Relaxed surfaces of La10Ir23 (P-3m1)

Miller indices refer to the conventional cell with roughly a = 5.5 Å, c = 24.1 Å. A slab's termination, or an adsorbate's site, needn't be the most stable one. Unless it was free, the lattice is the bulk crystal's, which may come from another functional.

A (10-12) slab (46 Ir and 20 La atoms), relaxed in RPBE with the first 34 atoms held:
66
Lattice="5.5288 0 0 0 26.1433 0 0 0 25.004" pbc="T T F"
La 2.764 23.552 6.718
Ir 1.414 26.129 6.843
Ir 4.115 26.129 6.843
La 0 8.059 7.364
Ir 0 21.709 7.605
La 2.764 2.657 7.833
Ir 1.362 5.356 7.95
Ir 4.167 5.356 7.95
Ir 2.764 7.545 8.025
La 2.764 20.055 7.98
Ir 0 24.302 8.119
La 0 14.595 8.532
Ir 1.321 17.322 8.519
Ir 4.208 17.322 8.519
Ir 2.764 10.293 8.738
Ir 0 1.008 8.853
Ir 2.764 12.767 9.395
Ir 0 3.599 9.479
La 2.764 25.628 9.457
Ir 1.385 22.677 9.69
Ir 4.143 22.677 9.69
La 0 11.282 9.885
Ir 2.764 15.554 9.919
La 0 19.779 9.971
Ir 0 6.242 10.088
Ir 1.435 8.468 10.103
Ir 4.094 8.468 10.103
La 2.764 5.078 10.612
Ir 2.764 18.211 10.592
Ir 1.394 1.868 11.025
Ir 4.135 1.868 11.025
La 0 16.644 11.205
Ir 2.764 20.882 11.252
La 0 25.12 11.299
Ir 1.412 13.733 11.482
Ir 4.116 13.733 11.482
La 2.764 10.61 11.95
Ir 2.764 23.511 11.851
Ir 0 9.423 12.327
Ir 1.379 7.118 12.398
Ir 4.15 7.118 12.398
La 0 21.932 12.465
La 0 4.308 12.616
Ir 2.764 0.221 12.742
Ir 1.472 19.07 12.854
Ir 4.057 19.07 12.854
Ir 0 12.029 13.039
Ir 2.764 2.892 13.119
La 2.764 16.099 13.058
Ir 0 14.584 13.657
Ir 2.764 5.368 13.753
La 0 0.97 14.045
Ir 1.365 24.44 13.951
Ir 4.164 24.44 13.951
Ir 2.764 8.094 14.432
Ir 0 17.447 14.376
Ir 1.355 10.27 14.556
Ir 4.174 10.27 14.556
La 2.764 12.956 14.736
La 2.764 21.812 14.668
Ir 0 20.08 14.829
La 0 7.598 15.134
Ir 0 22.574 15.346
Ir 1.41 15.634 15.654
Ir 4.119 15.634 15.654
La 2.764 18.241 15.789

A (10-12) slab with N added as an adsorbate (92 Ir, 40 La and 1 N atoms), relaxed in RPBE with the first 68 atoms held:
133
Lattice="11.0576 0 0 0 26.1433 0 0 0 25.004" pbc="T T F"
La 2.764 23.552 6.718
La 8.293 23.552 6.718
Ir 1.414 26.129 6.843
Ir 4.115 26.129 6.843
Ir 6.942 26.129 6.843
Ir 9.644 26.129 6.843
La 0 8.059 7.364
La 5.529 8.059 7.364
Ir 0 21.709 7.605
Ir 5.529 21.709 7.605
La 2.764 2.657 7.833
La 8.293 2.657 7.833
Ir 1.362 5.356 7.95
Ir 4.167 5.356 7.95
Ir 6.89 5.356 7.95
Ir 9.696 5.356 7.95
Ir 2.764 7.545 8.025
Ir 8.293 7.545 8.025
La 2.764 20.055 7.98
La 8.293 20.055 7.98
Ir 0 24.302 8.119
Ir 5.529 24.302 8.119
La 0 14.595 8.532
La 5.529 14.595 8.532
Ir 1.321 17.322 8.519
Ir 4.208 17.322 8.519
Ir 6.85 17.322 8.519
Ir 9.737 17.322 8.519
Ir 2.764 10.293 8.738
Ir 8.293 10.293 8.738
Ir 0 1.008 8.853
Ir 5.529 1.008 8.853
Ir 2.764 12.767 9.395
Ir 8.293 12.767 9.395
Ir 0 3.599 9.479
Ir 5.529 3.599 9.479
La 2.764 25.628 9.457
La 8.293 25.628 9.457
Ir 1.385 22.677 9.69
Ir 4.143 22.677 9.69
Ir 6.914 22.677 9.69
Ir 9.672 22.677 9.69
La 0 11.282 9.885
La 5.529 11.282 9.885
Ir 2.764 15.554 9.919
Ir 8.293 15.554 9.919
La 0 19.779 9.971
La 5.529 19.779 9.971
Ir 0 6.242 10.088
Ir 5.529 6.242 10.088
Ir 1.435 8.468 10.103
Ir 4.094 8.468 10.103
Ir 6.964 8.468 10.103
Ir 9.622 8.468 10.103
La 2.764 5.078 10.612
La 8.293 5.078 10.612
Ir 2.764 18.211 10.592
Ir 8.293 18.211 10.592
Ir 1.394 1.868 11.025
Ir 4.135 1.868 11.025
Ir 6.922 1.868 11.025
Ir 9.664 1.868 11.025
La 0 16.644 11.205
La 5.529 16.644 11.205
Ir 2.764 20.882 11.252
Ir 8.293 20.882 11.252
La 0 25.12 11.299
La 5.529 25.12 11.299
Ir 1.393 13.743 11.454
Ir 4.136 13.743 11.455
Ir 6.922 13.731 11.465
Ir 9.664 13.732 11.465
La 2.764 10.603 11.939
La 8.293 10.614 11.945
Ir 2.764 23.515 11.852
Ir 8.293 23.508 11.853
Ir 0.001 9.417 12.322
Ir 5.528 9.417 12.322
Ir 1.381 7.116 12.4
Ir 4.148 7.116 12.4
Ir 6.909 7.118 12.398
Ir 9.677 7.118 12.398
La 0.001 21.932 12.464
La 5.528 21.932 12.464
La 5.53 4.312 12.615
La 11.056 4.312 12.615
Ir 2.764 0.224 12.741
Ir 8.293 0.226 12.74
Ir 1.466 19.077 12.849
Ir 4.062 19.077 12.849
Ir 6.993 19.064 12.848
Ir 9.593 19.064 12.848
Ir -0.001 12.026 13.047
Ir 5.53 12.026 13.047
Ir 2.764 2.886 13.124
Ir 8.293 2.888 13.125
La 2.764 16.106 13.08
La 8.293 16.086 13.054
Ir 0.034 14.563 13.675
Ir 5.495 14.563 13.675
Ir 2.764 5.36 13.754
Ir 8.293 5.364 13.754
Ir 6.896 24.448 13.947
Ir 9.69 24.448 13.947
Ir 1.357 24.454 13.95
Ir 4.172 24.454 13.95
La 5.53 0.984 14.042
La 11.056 0.984 14.042
Ir 2.764 8.076 14.444
Ir 8.293 8.082 14.443
Ir 5.553 17.452 14.384
Ir 11.033 17.451 14.384
Ir 6.882 10.262 14.549
Ir 9.705 10.262 14.549
Ir 1.358 10.255 14.551
Ir 4.171 10.255 14.551
La 2.764 12.932 14.669
La 8.293 21.81 14.651
La 2.764 21.871 14.66
La 8.293 12.929 14.754
Ir 0.026 20.084 14.834
Ir 5.503 20.085 14.834
La 5.531 7.584 15.138
La 11.055 7.584 15.138
Ir 5.537 22.582 15.343
Ir 11.049 22.582 15.343
Ir 6.978 15.641 15.673
Ir 9.608 15.641 15.673
Ir 1.213 15.631 15.762
Ir 4.316 15.631 15.762
La 8.293 18.279 15.793
La 2.763 18.372 15.796
N 2.764 16.016 16.76

A (10-12) slab with N added as an adsorbate (92 Ir, 40 La and 1 N atoms), relaxed in RPBE with the first 68 atoms held:
133
Lattice="11.0576 0 0 0 26.1433 0 0 0 25.004" pbc="T T F"
La 2.764 23.552 6.718
La 8.293 23.552 6.718
Ir 1.414 26.129 6.843
Ir 4.115 26.129 6.843
Ir 6.942 26.129 6.843
Ir 9.644 26.129 6.843
La 0 8.059 7.364
La 5.529 8.059 7.364
Ir 0 21.709 7.605
Ir 5.529 21.709 7.605
La 2.764 2.657 7.833
La 8.293 2.657 7.833
Ir 1.362 5.356 7.95
Ir 4.167 5.356 7.95
Ir 6.89 5.356 7.95
Ir 9.696 5.356 7.95
Ir 2.764 7.545 8.025
Ir 8.293 7.545 8.025
La 2.764 20.055 7.98
La 8.293 20.055 7.98
Ir 0 24.302 8.119
Ir 5.529 24.302 8.119
La 0 14.595 8.532
La 5.529 14.595 8.532
Ir 1.321 17.322 8.519
Ir 4.208 17.322 8.519
Ir 6.85 17.322 8.519
Ir 9.737 17.322 8.519
Ir 2.764 10.293 8.738
Ir 8.293 10.293 8.738
Ir 0 1.008 8.853
Ir 5.529 1.008 8.853
Ir 2.764 12.767 9.395
Ir 8.293 12.767 9.395
Ir 0 3.599 9.479
Ir 5.529 3.599 9.479
La 2.764 25.628 9.457
La 8.293 25.628 9.457
Ir 1.385 22.677 9.69
Ir 4.143 22.677 9.69
Ir 6.914 22.677 9.69
Ir 9.672 22.677 9.69
La 0 11.282 9.885
La 5.529 11.282 9.885
Ir 2.764 15.554 9.919
Ir 8.293 15.554 9.919
La 0 19.779 9.971
La 5.529 19.779 9.971
Ir 0 6.242 10.088
Ir 5.529 6.242 10.088
Ir 1.435 8.468 10.103
Ir 4.094 8.468 10.103
Ir 6.964 8.468 10.103
Ir 9.622 8.468 10.103
La 2.764 5.078 10.612
La 8.293 5.078 10.612
Ir 2.764 18.211 10.592
Ir 8.293 18.211 10.592
Ir 1.394 1.868 11.025
Ir 4.135 1.868 11.025
Ir 6.922 1.868 11.025
Ir 9.664 1.868 11.025
La 0 16.644 11.205
La 5.529 16.644 11.205
Ir 2.764 20.882 11.252
Ir 8.293 20.882 11.252
La 0 25.12 11.299
La 5.529 25.12 11.299
Ir 1.418 13.733 11.488
Ir 4.109 13.731 11.487
Ir 6.945 13.737 11.489
Ir 9.639 13.735 11.487
Ir 2.762 23.495 11.85
La 8.286 10.622 11.938
Ir 8.293 23.512 11.852
La 2.762 10.614 11.964
Ir 5.537 9.438 12.325
Ir 11.041 9.443 12.325
Ir 4.159 7.115 12.403
Ir 6.903 7.122 12.394
Ir 9.67 7.119 12.403
Ir 1.372 7.155 12.383
La 0 21.926 12.467
La 5.526 21.927 12.466
La 5.491 4.316 12.613
Ir 2.773 0.15 12.728
Ir 8.301 0.19 12.72
La 11.031 4.324 12.659
Ir 1.472 19.067 12.853
Ir 4.057 19.07 12.853
Ir 6.998 19.071 12.854
Ir 9.584 19.071 12.854
Ir 5.527 12.038 13.021
Ir 11.052 12.042 13.018
Ir 8.28 2.881 13.118
La 2.765 16.106 13.058
La 8.293 16.109 13.057
Ir 2.719 2.666 13.206
Ir 8.256 5.358 13.745
Ir 0.002 14.605 13.65
Ir 5.524 14.601 13.652
Ir 2.675 5.551 13.921
Ir 1.352 24.413 13.944
Ir 4.165 24.414 13.946
La 5.654 0.951 14.041
Ir 6.888 24.424 13.96
Ir 9.69 24.421 13.969
La 10.935 0.942 14.075
Ir 8.285 8.106 14.419
Ir 2.77 8.171 14.394
Ir 0 17.445 14.375
Ir 5.53 17.446 14.375
N 2.034 3.883 14.463
Ir 9.687 10.299 14.55
Ir 1.354 10.339 14.579
Ir 4.171 10.341 14.582
Ir 6.892 10.301 14.553
La 8.293 12.973 14.741
La 2.761 21.802 14.679
La 8.291 21.783 14.653
La 2.748 12.986 14.769
Ir -0.001 20.069 14.831
Ir 5.527 20.071 14.833
La 5.527 7.654 15.133
La 11.051 7.67 15.136
Ir 5.53 22.56 15.358
Ir 11.047 22.556 15.362
Ir 1.406 15.641 15.667
Ir 4.123 15.639 15.663
Ir 6.938 15.636 15.66
Ir 9.648 15.637 15.662
La 2.765 18.237 15.798
La 8.297 18.233 15.802

A (10-12) slab with O added as an adsorbate (92 Ir, 40 La and 1 O atoms), relaxed in RPBE with the first 70 atoms held:
133
Lattice="11.0576 0 0 0 26.1433 0 0 0 25.004" pbc="T T F"
La 2.764 18.283 6.748
La 8.293 18.283 6.748
Ir 1.418 15.625 6.85
Ir 4.111 15.625 6.85
Ir 6.946 15.625 6.85
Ir 9.64 15.625 6.85
Ir 0 22.55 7.079
Ir 5.529 22.55 7.079
La 0 7.555 7.366
La 5.529 7.555 7.366
Ir 0 20.069 7.616
Ir 5.529 20.069 7.616
La 2.764 12.942 7.833
La 8.293 12.942 7.833
La 2.764 21.812 7.826
La 8.293 21.812 7.826
Ir 1.358 10.259 7.946
Ir 4.17 10.259 7.946
Ir 6.887 10.259 7.946
Ir 9.699 10.259 7.946
Ir 2.764 8.074 8.024
Ir 8.293 8.074 8.024
Ir 0 17.461 8.066
Ir 5.529 17.461 8.066
La 0 0.966 8.499
La 5.529 0.966 8.499
Ir 1.353 24.435 8.498
Ir 4.176 24.435 8.498
Ir 6.881 24.435 8.498
Ir 9.705 24.435 8.498
Ir 2.764 5.329 8.741
Ir 8.293 5.329 8.741
Ir 0 14.585 8.845
Ir 5.529 14.585 8.845
Ir 2.764 2.849 9.401
Ir 8.293 2.849 9.401
La 2.764 16.13 9.44
La 8.293 16.13 9.44
Ir 0 12.021 9.479
Ir 5.529 12.021 9.479
Ir 1.385 19.086 9.69
Ir 4.143 19.086 9.69
Ir 6.914 19.086 9.69
Ir 9.672 19.086 9.69
Ir 2.764 0.066 9.919
Ir 8.293 0.066 9.919
La 0 4.338 9.885
La 5.529 4.338 9.885
La 0 21.984 9.971
La 5.529 21.984 9.971
Ir 1.435 7.153 10.103
Ir 4.094 7.153 10.103
Ir 6.964 7.153 10.103
Ir 9.622 7.153 10.103
Ir 0 9.378 10.088
Ir 5.529 9.378 10.088
La 2.764 10.542 10.612
La 8.293 10.542 10.612
Ir 2.764 23.552 10.592
Ir 8.293 23.552 10.592
Ir 1.394 13.752 11.025
Ir 4.135 13.752 11.025
Ir 6.922 13.752 11.025
Ir 9.664 13.752 11.025
La 0 25.12 11.205
La 5.529 25.12 11.205
La 0 16.644 11.299
La 5.529 16.644 11.299
Ir 2.764 20.882 11.252
Ir 8.293 20.882 11.252
Ir 1.417 1.889 11.49
Ir 4.11 1.893 11.493
Ir 6.945 1.898 11.495
Ir 9.637 1.899 11.491
La 2.762 4.998 11.949
La 8.293 5.002 11.948
Ir 2.759 18.216 11.867
Ir 8.286 18.242 11.859
Ir -0.001 6.198 12.328
Ir 5.529 6.199 12.328
Ir 1.38 8.498 12.401
Ir 4.146 8.497 12.4
Ir 6.911 8.5 12.401
Ir 9.673 8.499 12.401
La 0.066 19.82 12.514
La 5.434 19.829 12.542
La 5.529 11.291 12.608
La 11.055 11.29 12.608
Ir 2.783 15.438 12.683
Ir 8.296 15.484 12.667
Ir 4.069 22.714 12.815
Ir 9.6 22.717 12.837
Ir 1.486 22.694 12.851
Ir 7.041 22.61 12.953
La 8.292 25.654 13.043
Ir 5.528 3.575 13.058
Ir 11.053 3.57 13.072
Ir 2.764 12.744 13.121
Ir 8.293 12.768 13.126
La 2.761 25.634 13.066
Ir 0 1.023 13.646
Ir 5.522 1.009 13.648
Ir 2.763 10.266 13.747
Ir 8.292 10.284 13.743
Ir 1.29 17.253 13.945
Ir 6.824 17.325 13.939
La 5.571 14.576 13.995
La 11.056 14.573 13.994
Ir 4.197 17.317 13.956
Ir 9.72 17.338 13.95
Ir 5.522 24.33 14.324
Ir 2.764 7.536 14.441
Ir 8.294 7.537 14.438
Ir 0.024 24.29 14.359
Ir 1.354 5.358 14.546
Ir 4.172 5.357 14.545
Ir 6.886 5.355 14.546
Ir 9.696 5.351 14.544
La 8.292 20.035 14.476
La 8.278 2.652 14.749
La 2.76 2.659 14.759
Ir 11.034 21.684 14.834
Ir 5.408 21.775 14.888
La 2.687 19.758 14.954
La 5.531 8.032 15.135
La 11.053 8.032 15.135
Ir 1.417 0.01 15.627
Ir 4.084 26.121 15.629
Ir 6.945 26.113 15.65
Ir 9.649 26.104 15.645
La 2.799 23.358 15.842
La 8.295 23.552 15.8
O 3.832 21.262 16.177

A (10-12) slab with O added as an adsorbate (92 Ir, 40 La and 1 O atoms), relaxed in RPBE with the first 68 atoms held:
133
Lattice="11.0576 0 0 0 26.1433 0 0 0 25.004" pbc="T T F"
La 2.764 23.552 6.718
La 8.293 23.552 6.718
Ir 1.414 26.129 6.843
Ir 4.115 26.129 6.843
Ir 6.942 26.129 6.843
Ir 9.644 26.129 6.843
La 0 8.059 7.364
La 5.529 8.059 7.364
Ir 0 21.709 7.605
Ir 5.529 21.709 7.605
La 2.764 2.657 7.833
La 8.293 2.657 7.833
Ir 1.362 5.356 7.95
Ir 4.167 5.356 7.95
Ir 6.89 5.356 7.95
Ir 9.696 5.356 7.95
Ir 2.764 7.545 8.025
Ir 8.293 7.545 8.025
La 2.764 20.055 7.98
La 8.293 20.055 7.98
Ir 0 24.302 8.119
Ir 5.529 24.302 8.119
La 0 14.595 8.532
La 5.529 14.595 8.532
Ir 1.321 17.322 8.519
Ir 4.208 17.322 8.519
Ir 6.85 17.322 8.519
Ir 9.737 17.322 8.519
Ir 2.764 10.293 8.738
Ir 8.293 10.293 8.738
Ir 0 1.008 8.853
Ir 5.529 1.008 8.853
Ir 2.764 12.767 9.395
Ir 8.293 12.767 9.395
Ir 0 3.599 9.479
Ir 5.529 3.599 9.479
La 2.764 25.628 9.457
La 8.293 25.628 9.457
Ir 1.385 22.677 9.69
Ir 4.143 22.677 9.69
Ir 6.914 22.677 9.69
Ir 9.672 22.677 9.69
La 0 11.282 9.885
La 5.529 11.282 9.885
Ir 2.764 15.554 9.919
Ir 8.293 15.554 9.919
La 0 19.779 9.971
La 5.529 19.779 9.971
Ir 0 6.242 10.088
Ir 5.529 6.242 10.088
Ir 1.435 8.468 10.103
Ir 4.094 8.468 10.103
Ir 6.964 8.468 10.103
Ir 9.622 8.468 10.103
La 2.764 5.078 10.612
La 8.293 5.078 10.612
Ir 2.764 18.211 10.592
Ir 8.293 18.211 10.592
Ir 1.394 1.868 11.025
Ir 4.135 1.868 11.025
Ir 6.922 1.868 11.025
Ir 9.664 1.868 11.025
La 0 16.644 11.205
La 5.529 16.644 11.205
Ir 2.764 20.882 11.252
Ir 8.293 20.882 11.252
La 0 25.12 11.299
La 5.529 25.12 11.299
Ir 1.421 13.748 11.488
Ir 4.109 13.748 11.488
Ir 6.949 13.733 11.49
Ir 9.639 13.734 11.489
Ir 8.293 23.478 11.847
Ir 2.764 23.555 11.845
La 2.764 10.629 11.948
La 8.294 10.617 11.944
Ir 0 9.424 12.323
Ir 5.529 9.423 12.323
Ir 1.38 7.122 12.398
Ir 4.149 7.122 12.398
Ir 6.909 7.119 12.399
Ir 9.678 7.119 12.398
La -0.001 4.313 12.617
La 5.53 4.313 12.617
La 0.21 21.921 12.553
La 5.318 21.921 12.553
Ir 2.764 0.239 12.739
Ir 8.293 0.232 12.751
Ir 1.452 19.038 12.81
Ir 4.076 19.038 12.81
Ir 7.005 19.087 12.842
Ir 9.581 19.087 12.844
Ir 2.764 2.901 13.125
Ir 8.293 2.885 13.125
Ir 5.531 12.038 13.052
Ir 11.056 12.039 13.057
La 8.293 16.112 13.067
La 2.765 16.162 13.109
Ir 0.021 14.57 13.657
Ir 5.508 14.573 13.656
Ir 2.764 5.376 13.756
Ir 8.294 5.363 13.751
Ir 6.899 24.453 13.945
Ir 9.687 24.452 13.945
La 0.038 0.976 14.049
La 5.487 0.976 14.049
Ir 1.388 24.444 13.968
Ir 4.14 24.444 13.969
Ir 2.765 8.091 14.441
Ir 8.294 8.086 14.442
Ir 5.533 17.477 14.396
Ir 11.053 17.479 14.399
Ir 1.354 10.265 14.546
Ir 4.175 10.265 14.546
Ir 6.888 10.268 14.543
Ir 9.699 10.269 14.544
La 8.293 21.714 14.506
La 8.29 12.954 14.744
La 2.766 12.961 14.775
Ir 5.625 20.117 14.819
Ir 10.961 20.117 14.821
La 5.533 7.59 15.134
La 11.055 7.591 15.135
Ir 5.563 22.642 15.338
Ir 11.023 22.641 15.339
Ir 1.427 15.624 15.618
Ir 4.103 15.622 15.618
Ir 6.944 15.649 15.642
Ir 9.644 15.648 15.639
La 8.286 18.27 15.815
La 2.765 18.656 15.795
La 2.759 22.481 16.203
O 2.765 20.483 16.935

A (10-12) slab (92 Ir and 40 La atoms), relaxed in RPBE with the first 70 atoms held:
132
Lattice="11.0576 0 0 0 26.1433 0 0 0 25.004" pbc="T T F"
La 2.764 18.283 6.748
La 8.293 18.283 6.748
Ir 1.418 15.625 6.85
Ir 4.111 15.625 6.85
Ir 6.946 15.625 6.85
Ir 9.64 15.625 6.85
Ir 0 22.55 7.079
Ir 5.529 22.55 7.079
La 0 7.555 7.366
La 5.529 7.555 7.366
Ir 0 20.069 7.616
Ir 5.529 20.069 7.616
La 2.764 12.942 7.833
La 8.293 12.942 7.833
La 2.764 21.812 7.826
La 8.293 21.812 7.826
Ir 1.358 10.259 7.946
Ir 4.17 10.259 7.946
Ir 6.887 10.259 7.946
Ir 9.699 10.259 7.946
Ir 2.764 8.074 8.024
Ir 8.293 8.074 8.024
Ir 0 17.461 8.066
Ir 5.529 17.461 8.066
La 0 0.966 8.499
La 5.529 0.966 8.499
Ir 1.353 24.435 8.498
Ir 4.176 24.435 8.498
Ir 6.881 24.435 8.498
Ir 9.705 24.435 8.498
Ir 2.764 5.329 8.741
Ir 8.293 5.329 8.741
Ir 0 14.585 8.845
Ir 5.529 14.585 8.845
Ir 2.764 2.849 9.401
Ir 8.293 2.849 9.401
La 2.764 16.13 9.44
La 8.293 16.13 9.44
Ir 0 12.021 9.479
Ir 5.529 12.021 9.479
Ir 1.385 19.086 9.69
Ir 4.143 19.086 9.69
Ir 6.914 19.086 9.69
Ir 9.672 19.086 9.69
Ir 2.764 0.066 9.919
Ir 8.293 0.066 9.919
La 0 4.338 9.885
La 5.529 4.338 9.885
La 0 21.984 9.971
La 5.529 21.984 9.971
Ir 1.435 7.153 10.103
Ir 4.094 7.153 10.103
Ir 6.964 7.153 10.103
Ir 9.622 7.153 10.103
Ir 0 9.378 10.088
Ir 5.529 9.378 10.088
La 2.764 10.542 10.612
La 8.293 10.542 10.612
Ir 2.764 23.552 10.592
Ir 8.293 23.552 10.592
Ir 1.394 13.752 11.025
Ir 4.135 13.752 11.025
Ir 6.922 13.752 11.025
Ir 9.664 13.752 11.025
La 0 25.12 11.205
La 5.529 25.12 11.205
La 0 16.644 11.299
La 5.529 16.644 11.299
Ir 2.764 20.882 11.252
Ir 8.293 20.882 11.252
Ir 1.415 1.895 11.491
Ir 4.114 1.895 11.492
Ir 6.944 1.895 11.491
Ir 9.643 1.895 11.491
La 2.764 4.997 11.95
Ir 2.764 18.234 11.859
Ir 8.293 18.232 11.859
La 8.293 4.998 11.95
Ir 0 6.194 12.331
Ir 5.529 6.194 12.332
Ir 1.381 8.498 12.401
Ir 4.147 8.498 12.401
Ir 6.91 8.498 12.4
Ir 9.675 8.497 12.401
La 0.003 19.813 12.491
La 5.526 19.813 12.492
La -0.001 11.293 12.611
La 5.527 11.293 12.61
Ir 2.768 15.482 12.682
Ir 8.298 15.482 12.678
Ir 1.471 22.705 12.845
Ir 4.059 22.706 12.844
Ir 6.999 22.706 12.842
Ir 9.589 22.705 12.841
La 2.765 25.663 13.046
La 8.293 25.663 13.045
Ir 0.001 3.568 13.065
Ir 5.528 3.568 13.066
Ir 2.763 12.77 13.125
Ir 8.292 12.766 13.125
Ir -0.001 1 13.652
Ir 5.53 1 13.652
Ir 2.763 10.284 13.738
Ir 8.292 10.281 13.739
La 0.009 14.59 13.993
La 5.557 14.59 13.993
Ir 1.321 17.339 13.953
Ir 4.206 17.342 13.952
Ir 6.846 17.336 13.953
Ir 9.738 17.341 13.952
Ir -0.001 24.29 14.348
Ir 5.53 24.289 14.349
Ir 2.764 7.531 14.433
Ir 8.293 7.53 14.433
Ir 1.359 5.347 14.549
Ir 4.169 5.346 14.549
Ir 6.888 5.346 14.55
Ir 9.698 5.346 14.549
La 2.765 20.034 14.531
La 8.295 20.034 14.52
La 2.764 2.648 14.757
La 8.293 2.648 14.757
Ir 0 21.69 14.841
Ir 5.527 21.689 14.841
La 0 8.023 15.133
La 5.529 8.023 15.134
Ir 1.404 26.106 15.661
Ir 4.126 26.106 15.66
Ir 6.935 26.106 15.66
Ir 9.653 26.105 15.66
La 2.765 23.571 15.819
La 8.294 23.565 15.815
